Relaxed point defects in CaSc2O4 (Pnma)

Each is one defect in a periodic cell, named by the atoms that it adds and removes. Nearby atoms may have rearranged, and its site needn't be the most stable one. Unless it was free, the lattice is the bulk crystal's, which may come from another functional.

N in place of one O atom (Ca16NO63Sc32, charge +3), loosely relaxed in HSE06:
112
Lattice="-9.439 -6.2753 0 9.439 -6.2753 0 0 -6.2753 11.0951" pbc="T T T"
N 2.118 -10.837 0.204
O 5.785 -8.702 0.291
O -3.559 -8.618 0.28
O -3.576 -5.469 0.282
O 5.886 -5.51 0.279
O -0.78 -8.607 0.812
O -0.763 -5.471 0.849
O -0.808 -2.342 0.848
O -0.666 -11.732 0.874
Sc -5.35 -5.56 1.139
Sc -5.496 -8.644 1.191
Sc -8.907 -7.194 1.207
Sc 3.953 -5.477 1.197
Sc 3.915 -8.574 1.294
Sc 0.683 -6.985 1.267
Sc 0.668 -3.94 1.27
Sc 0.514 -9.993 1.376
Ca -2.518 -10.21 1.685
Ca -2.369 -7.067 1.732
Ca 6.94 -7.058 1.711
Ca -2.393 -3.917 1.72
O -7.509 -8.598 1.868
O 1.957 -5.459 1.928
O 1.92 -8.546 1.978
O 4.307 -10.262 2.427
O -4.908 -10.193 2.4
O -5.075 -7.03 2.432
O 4.528 -7.038 2.421
O -0.245 -7.06 3.142
O -0.05 -13.298 3.179
O -0.047 -10.225 3.247
O -0.21 -3.913 3.152
O -2.731 -11.774 3.647
O -2.757 -8.628 3.633
O 6.676 -8.64 3.626
O -2.789 -5.491 3.62
Ca 2.302 -7.038 3.905
Ca 2.315 -3.947 3.891
Ca 2.321 -10.127 4.035
Ca -7.137 -7.144 4.011
Sc -4.043 -10.204 4.315
Sc 5.357 -10.216 4.304
Sc -4.07 -7.061 4.319
Sc 5.396 -7.062 4.332
Sc -0.74 -11.781 4.402
Sc -0.76 -8.614 4.393
Sc 8.694 -8.634 4.37
Sc -0.77 -5.486 4.366
O 3.948 -11.781 4.742
O -5.469 -8.647 4.721
O 3.973 -8.62 4.726
O 3.981 -5.49 4.716
O 1.175 -11.783 5.345
O -8.28 -8.648 5.328
O 1.157 -8.612 5.324
O 1.146 -5.496 5.298
O -1.157 -13.354 5.818
O -1.164 -10.204 5.812
O 8.278 -10.192 5.814
O -1.171 -7.061 5.809
O -3.954 -13.337 6.407
O -3.952 -10.205 6.405
O 5.473 -10.214 6.378
O -3.966 -7.078 6.394
Sc 0.747 -7.068 6.74
Sc 0.747 -13.343 6.777
Sc -5.361 -11.767 6.783
Sc 4.056 -11.778 6.816
Sc -8.679 -10.215 6.751
Sc 0.744 -10.209 6.771
Sc -5.375 -8.653 6.797
Sc 4.056 -8.637 6.81
Ca -2.335 -14.926 7.195
Ca -2.295 -11.777 7.23
Ca 7.123 -11.775 7.234
Ca -2.304 -8.629 7.211
O -6.674 -10.218 7.427
O 2.76 -7.087 7.433
O 2.756 -13.347 7.458
O 2.755 -10.202 7.467
O 0.17 -8.635 7.944
O 0.254 -14.94 8.037
O 0.19 -11.774 7.967
O 0.217 -5.497 7.995
O -4.552 -11.765 8.742
O 4.939 -11.778 8.717
O -4.567 -8.653 8.742
O 4.959 -8.655 8.696
O -1.965 -13.317 9.194
O -1.981 -10.206 9.183
O -1.972 -7.071 9.237
O -1.893 -16.476 9.267
Ca 2.41 -14.823 9.318
Ca -7.005 -11.923 9.259
Ca 2.425 -11.756 9.418
Ca 2.417 -8.682 9.42
Sc -0.745 -14.791 9.82
Sc -0.663 -8.647 9.812
Sc -3.97 -13.375 9.89
Sc 5.44 -13.349 9.931
Sc 8.755 -11.843 9.859
Sc -0.642 -11.739 9.86
Sc -3.887 -10.195 9.857
Sc 5.494 -10.215 9.915
O 0.727 -7.12 10.25
O 0.734 -13.325 10.274
O 0.746 -10.195 10.272
O 1.102 -16.621 10.379
O -5.853 -13.367 10.834
O 3.567 -10.205 10.842
O 3.325 -16.406 10.902
O 3.532 -13.326 10.868

N in place of one O atom (Ca16NO63Sc32, charge +2, atomic moments summing to 0.7 μB), loosely relaxed in HSE06:
112
Lattice="-9.439 -6.2753 0 9.439 -6.2753 0 0 -6.2753 11.0951" pbc="T T T"
O -3.576 -8.603 0.263
O 5.853 -8.636 0.273
O -3.569 -5.471 0.3
O 5.86 -5.484 0.252
O -0.743 -11.716 0.787
O -0.759 -5.485 0.833
O -0.777 -2.347 0.812
O -0.735 -8.679 0.854
Sc 0.761 -10.069 0.981
Sc -5.501 -8.61 1.201
Sc 3.953 -8.61 1.214
Sc -8.892 -7.124 1.213
Sc 0.665 -7.02 1.241
Sc -5.372 -5.469 1.19
Sc 3.951 -5.479 1.189
Sc 0.678 -3.924 1.23
Ca -2.479 -10.205 1.577
Ca -2.392 -7.069 1.705
Ca 6.981 -7.045 1.701
Ca -2.392 -3.906 1.69
O -7.511 -8.589 1.884
O 1.947 -8.574 1.863
O 1.951 -5.474 1.907
N 1.608 -11.597 2.314
O -4.924 -10.183 2.395
O -4.985 -7.036 2.431
O 4.521 -7.042 2.41
O 4.463 -10.194 2.456
O 0.617 -10.849 2.909
O -0.271 -13.384 3.125
O -0.219 -7.078 3.14
O -0.211 -3.922 3.117
O -2.695 -11.736 3.609
O -2.711 -8.639 3.602
O 6.681 -8.63 3.642
O -2.75 -5.496 3.63
Ca 2.317 -7.049 3.846
Ca -7.115 -7.099 3.938
Ca 2.33 -3.928 3.864
Ca 2.49 -10.156 4.072
Sc -4.021 -10.197 4.288
Sc 5.457 -10.196 4.333
Sc 8.684 -8.663 4.347
Sc -4.056 -7.052 4.313
Sc 5.394 -7.049 4.316
Sc -0.741 -5.46 4.328
Sc -0.743 -11.887 4.422
Sc -0.803 -8.496 4.466
O -5.444 -8.635 4.713
O 4.013 -8.592 4.744
O 3.995 -5.479 4.708
O 4.016 -11.769 4.752
O 1.139 -8.631 5.244
O -8.282 -8.643 5.288
O 1.16 -5.498 5.268
O 1.176 -11.81 5.354
O -1.129 -10.204 5.67
O -1.166 -13.333 5.783
O 8.26 -10.213 5.773
O -1.18 -7.069 5.785
O -3.946 -13.314 6.411
O -3.94 -10.194 6.393
O 5.487 -10.187 6.415
O -3.954 -7.071 6.403
Sc -8.689 -10.201 6.728
Sc 0.747 -10.212 6.734
Sc 0.784 -7.053 6.742
Sc 0.768 -13.34 6.764
Sc -5.371 -11.753 6.791
Sc 4.062 -11.771 6.82
Sc -5.381 -8.636 6.79
Sc 4.074 -8.612 6.82
Ca -2.301 -14.906 7.217
Ca 7.131 -11.761 7.229
Ca -2.319 -11.764 7.253
Ca -2.343 -8.624 7.272
O -6.69 -10.196 7.431
O 2.747 -10.185 7.412
O 2.752 -7.051 7.446
O 2.753 -13.346 7.465
O 0.127 -14.904 7.907
O 0.155 -11.76 7.934
O 0.162 -8.633 7.906
O 0.155 -5.509 7.898
O 4.89 -11.762 8.714
O -4.554 -11.75 8.728
O -4.55 -8.633 8.717
O 4.875 -8.606 8.727
O -1.991 -13.317 9.198
O -1.993 -10.195 9.192
O 7.447 -10.186 9.188
O -1.986 -7.065 9.18
Ca 2.431 -14.879 9.382
Ca -7.013 -11.767 9.377
Ca 2.409 -11.757 9.417
Ca 2.407 -8.62 9.417
Sc -0.7 -14.878 9.794
Sc -0.674 -11.756 9.845
Sc 8.748 -11.773 9.81
Sc -0.673 -8.628 9.811
Sc -3.982 -13.329 9.911
Sc 5.456 -13.327 9.916
Sc -3.977 -10.176 9.91
Sc 5.444 -10.189 9.891
O 0.755 -16.456 10.098
O 0.729 -13.342 10.245
O 0.739 -10.192 10.24
O 0.737 -7.061 10.237
O 3.542 -13.324 10.844
O 3.533 -10.179 10.844
O -5.915 -13.281 10.886
O -5.966 -10.213 10.906

N in place of one O atom (Ca16NO63Sc32, charge +1, atomic moments summing to 1.4 μB), loosely relaxed in HSE06:
112
Lattice="-9.439 -6.2753 0 9.439 -6.2753 0 0 -6.2753 11.0951" pbc="T T T"
O -3.568 -8.627 0.258
O 5.872 -8.636 0.26
O -3.508 -5.493 0.268
O 5.865 -5.493 0.259
O -0.782 -11.767 0.824
O -0.779 -8.622 0.822
O -0.74 -5.491 0.836
O -0.777 -2.359 0.823
Sc 0.556 -10.122 1.198
Sc -5.483 -8.626 1.19
Sc 3.954 -8.636 1.189
Sc -8.886 -7.142 1.199
Sc 0.673 -7.041 1.236
Sc -5.308 -5.495 1.168
Sc 3.956 -5.493 1.185
Sc 0.677 -3.947 1.236
Ca -2.471 -10.209 1.687
Ca -2.388 -7.077 1.702
Ca 6.967 -7.053 1.689
Ca -2.385 -3.91 1.703
O 1.942 -8.656 1.877
O -7.497 -8.603 1.877
O 1.96 -5.492 1.904
N 1.95 -11.762 2.013
O -4.932 -10.197 2.398
O 4.521 -10.199 2.407
O -4.901 -7.065 2.403
O 4.507 -7.065 2.398
O -0.149 -13.315 3.142
O -0.144 -10.219 3.144
O -0.197 -7.068 3.134
O -0.197 -3.916 3.133
O -2.753 -11.768 3.639
O -2.744 -8.641 3.639
O 6.693 -8.622 3.637
O -2.747 -5.492 3.635
Ca 2.337 -10.164 3.939
Ca -7.1 -7.093 3.935
Ca 2.313 -7.054 3.859
Ca 2.313 -3.93 3.861
Sc -4.055 -10.201 4.307
Sc 5.404 -10.201 4.312
Sc -4.033 -7.06 4.312
Sc 5.383 -7.06 4.307
Sc -0.745 -5.492 4.347
Sc -0.747 -11.767 4.364
Sc -0.743 -8.63 4.356
Sc 8.696 -8.63 4.356
O 3.992 -11.769 4.723
O -5.459 -8.631 4.713
O 3.978 -8.629 4.715
O 3.972 -5.493 4.712
O 1.174 -11.767 5.3
O -8.269 -8.635 5.287
O 1.171 -8.625 5.289
O 1.167 -5.492 5.278
O -1.157 -13.335 5.792
O -1.156 -10.201 5.792
O 8.28 -10.194 5.785
O -1.159 -7.066 5.786
O -3.962 -13.336 6.392
O -3.962 -10.2 6.392
O 5.48 -10.194 6.394
O -3.959 -7.067 6.394
Sc 0.755 -13.334 6.741
Sc -8.678 -10.201 6.73
Sc 0.755 -10.202 6.743
Sc 0.761 -7.059 6.73
Sc -5.379 -11.768 6.801
Sc 4.064 -11.768 6.803
Sc -5.381 -8.635 6.8
Sc 4.057 -8.625 6.8
Ca -2.303 -14.907 7.213
Ca -2.304 -11.767 7.229
Ca 7.139 -11.768 7.223
Ca -2.304 -8.628 7.213
O 2.758 -13.34 7.445
O 2.757 -10.196 7.445
O -6.682 -10.202 7.454
O 2.756 -7.058 7.455
O 0.191 -14.907 7.93
O 0.197 -11.769 7.944
O 0.191 -8.629 7.931
O 0.187 -5.493 7.929
O -4.52 -11.768 8.711
O 4.909 -11.768 8.705
O -4.535 -8.632 8.707
O 4.902 -8.627 8.708
O -1.968 -13.332 9.178
O -1.966 -10.203 9.179
O 7.467 -10.197 9.181
O -1.972 -7.064 9.181
Ca 2.414 -14.907 9.405
Ca -7.023 -11.766 9.418
Ca 2.415 -11.767 9.401
Ca 2.414 -8.627 9.406
Sc -0.674 -14.897 9.808
Sc -0.661 -11.768 9.842
Sc 8.764 -11.768 9.827
Sc -0.673 -8.638 9.807
Sc -3.952 -13.352 9.885
Sc 5.468 -13.336 9.902
Sc -3.953 -10.183 9.886
Sc 5.467 -10.2 9.902
O 0.738 -16.466 10.239
O 0.746 -13.341 10.248
O 0.746 -10.195 10.248
O 0.738 -7.07 10.24
O 3.546 -13.342 10.839
O 3.546 -10.194 10.839
O -5.88 -13.301 10.864
O -5.876 -10.232 10.861

N in place of one O atom (Ca16NO63Sc32, atomic moments summing to 0.7 μB), relaxed in HSE06:
112
Lattice="-9.439 -6.2753 0 9.439 -6.2753 0 0 -6.2753 11.0951" pbc="T T T"
O -3.569 -8.63 0.264
O 5.87 -8.627 0.264
O -3.562 -5.491 0.284
O 5.867 -5.491 0.265
O -0.786 -11.767 0.83
O -0.778 -8.611 0.834
O -0.764 -5.491 0.838
O -0.778 -2.372 0.834
Sc 0.632 -10.168 1.238
Sc -5.487 -8.63 1.198
Sc 3.952 -8.627 1.198
Sc -8.807 -7.091 1.238
Sc 0.653 -7.052 1.25
Sc -5.427 -5.491 1.219
Sc 3.952 -5.491 1.192
Sc 0.653 -3.931 1.25
Ca -2.431 -10.202 1.692
Ca -2.414 -7.067 1.7
Ca 7.008 -7.057 1.691
Ca -2.414 -3.917 1.7
O 1.951 -8.602 1.9
O 1.952 -5.491 1.91
O 1.951 -2.381 1.9
N 1.927 -11.767 1.977
O -4.929 -10.201 2.403
O 4.544 -10.183 2.406
O -4.895 -7.074 2.406
O 4.51 -7.057 2.403
O -0.2 -13.33 3.149
O -0.202 -10.202 3.149
O -0.212 -7.059 3.153
O -0.211 -3.922 3.153
O -2.761 -11.766 3.649
O -2.756 -8.636 3.654
O 6.684 -8.621 3.654
O -2.757 -5.491 3.654
Ca 2.327 -10.183 3.872
Ca -7.112 -7.075 3.872
Ca 2.302 -7.057 3.859
Ca 2.302 -3.926 3.859
Sc -4.061 -10.199 4.307
Sc 5.393 -10.196 4.314
Sc -4.046 -7.061 4.314
Sc 5.378 -7.058 4.306
Sc -0.754 -11.766 4.359
Sc -0.755 -8.629 4.362
Sc 8.684 -8.628 4.362
Sc -0.758 -5.491 4.362
O 3.984 -11.766 4.722
O -5.469 -8.631 4.719
O 3.97 -8.625 4.719
O 3.962 -5.491 4.719
O 1.166 -11.766 5.291
O -8.278 -8.634 5.29
O 1.161 -8.624 5.29
O 1.16 -5.491 5.288
O -1.163 -13.334 5.809
O -1.163 -10.199 5.809
O 8.271 -10.196 5.81
O -1.167 -7.062 5.81
O -3.967 -13.333 6.397
O -3.967 -10.2 6.397
O 5.476 -10.193 6.401
O -3.964 -7.065 6.401
Sc 0.755 -13.334 6.737
Sc -8.686 -10.198 6.741
Sc 0.755 -10.199 6.737
Sc 0.753 -7.06 6.741
Sc -5.385 -11.767 6.807
Sc 4.059 -11.767 6.803
Sc -5.384 -8.631 6.804
Sc 4.055 -8.627 6.804
Ca -2.305 -14.902 7.235
Ca -2.305 -11.766 7.238
Ca 7.134 -11.766 7.243
Ca -2.305 -8.63 7.235
O 2.756 -13.336 7.454
O -6.686 -10.198 7.459
O 2.756 -10.197 7.454
O 2.753 -7.06 7.459
O 0.192 -14.901 7.942
O 0.196 -11.767 7.943
O 0.192 -8.632 7.942
O 0.191 -5.492 7.942
O -4.53 -11.766 8.715
O 4.914 -11.766 8.705
O -4.533 -8.633 8.711
O 4.906 -8.624 8.711
O -1.972 -13.331 9.194
O -1.972 -10.202 9.194
O 7.469 -10.195 9.191
O -1.97 -7.062 9.191
Ca 2.408 -14.903 9.411
Ca -7.029 -11.766 9.424
Ca 2.411 -11.766 9.408
Ca 2.408 -8.629 9.411
Sc -0.672 -14.899 9.842
Sc -0.663 -11.766 9.847
Sc 8.768 -11.766 9.85
Sc -0.672 -8.633 9.842
Sc -3.97 -13.339 9.911
Sc 5.467 -13.334 9.91
Sc -3.97 -10.192 9.912
Sc 5.467 -10.197 9.91
O 0.743 -16.466 10.251
O 0.749 -13.334 10.255
O 0.749 -10.199 10.255
O 0.743 -7.068 10.251
O 3.548 -13.334 10.837
O 3.548 -10.198 10.837
O -5.892 -13.323 10.858
O -5.892 -10.21 10.858

N in place of one O atom (Ca16NO63Sc32, charge -1), relaxed in HSE06:
112
Lattice="-9.439 -6.2753 0 9.439 -6.2753 0 0 -6.2753 11.0951" pbc="T T T"
O -3.533 -5.493 0.231
O -3.556 -8.638 0.253
O 5.883 -8.623 0.253
O 5.877 -5.493 0.257
O -0.782 -11.768 0.82
O -0.775 -8.598 0.827
O -0.756 -5.492 0.836
O -0.776 -2.387 0.827
Sc -5.478 -8.627 1.186
Sc 3.96 -8.633 1.186
Sc 0.648 -7.071 1.249
Sc -5.535 -5.492 1.215
Sc 3.96 -5.493 1.187
Sc 0.648 -3.913 1.249
Sc 0.7 -10.244 1.262
Sc -8.739 -7.016 1.262
Ca -2.39 -10.194 1.686
Ca -2.429 -7.057 1.68
Ca 7.049 -7.068 1.686
Ca -2.429 -3.929 1.679
N 1.954 -11.768 1.917
O -7.472 -8.661 1.91
O 1.967 -8.599 1.91
O 1.959 -5.493 1.903
O -4.922 -10.202 2.393
O 4.558 -10.183 2.386
O -4.88 -7.076 2.385
O 4.517 -7.059 2.393
O -0.259 -13.356 3.145
O -0.261 -10.179 3.144
O -0.208 -7.057 3.159
O -0.207 -3.928 3.159
O -2.764 -11.768 3.65
O -2.763 -8.63 3.657
O 6.676 -8.63 3.657
O -2.755 -5.492 3.653
Ca 2.31 -10.215 3.833
Ca 2.301 -7.066 3.849
Ca -7.13 -7.046 3.833
Ca 2.301 -3.92 3.849
Sc -0.751 -11.768 4.339
Sc -4.061 -10.2 4.293
Sc 5.382 -10.198 4.294
Sc -4.058 -7.062 4.294
Sc 5.378 -7.06 4.293
Sc -0.763 -8.629 4.361
Sc 8.676 -8.631 4.361
Sc -0.758 -5.492 4.363
O 3.977 -11.767 4.712
O -5.471 -8.632 4.709
O 3.968 -8.628 4.709
O 3.961 -5.492 4.709
O 1.156 -11.768 5.285
O -8.281 -8.633 5.285
O 1.158 -8.628 5.285
O 1.164 -5.493 5.287
O -1.163 -13.336 5.815
O -1.162 -10.2 5.814
O 8.275 -10.202 5.819
O -1.164 -7.058 5.819
O -3.965 -13.335 6.383
O -3.965 -10.202 6.383
O 5.477 -10.198 6.386
O -3.962 -7.063 6.386
Sc 0.757 -13.337 6.73
Sc -8.681 -10.198 6.738
Sc 0.757 -10.199 6.729
Sc 0.758 -7.062 6.738
Sc -5.383 -11.768 6.799
Sc 4.065 -11.768 6.794
Sc -5.374 -8.63 6.794
Sc 4.065 -8.63 6.794
Ca -2.302 -14.903 7.246
Ca -2.301 -11.767 7.23
Ca 7.137 -11.767 7.242
Ca -2.302 -8.632 7.246
O 2.763 -13.336 7.448
O -6.677 -10.196 7.45
O 2.763 -10.2 7.447
O 2.762 -7.064 7.45
O 0.21 -14.903 7.94
O 0.211 -11.768 7.943
O 0.209 -8.633 7.94
O 0.205 -5.493 7.939
O -4.515 -11.768 8.692
O 4.93 -11.767 8.693
O -4.503 -8.628 8.689
O 4.937 -8.632 8.689
O -1.954 -13.337 9.178
O -1.955 -10.198 9.178
O 7.48 -10.199 9.187
O -1.959 -7.061 9.187
Ca 2.414 -14.905 9.402
Ca -7.027 -11.767 9.441
Ca 2.411 -11.767 9.404
Ca 2.414 -8.629 9.403
Sc -0.665 -11.768 9.847
Sc 8.782 -11.768 9.849
Sc -0.656 -14.907 9.856
Sc -3.96 -13.33 9.909
Sc 5.479 -13.337 9.906
Sc -3.96 -10.205 9.909
Sc 5.479 -10.198 9.907
Sc -0.656 -8.628 9.856
O 0.751 -16.469 10.243
O 0.751 -7.068 10.243
O 0.758 -13.334 10.252
O 0.758 -10.202 10.253
O -5.869 -13.358 10.813
O 3.559 -13.333 10.823
O -5.87 -10.177 10.813
O 3.559 -10.202 10.824
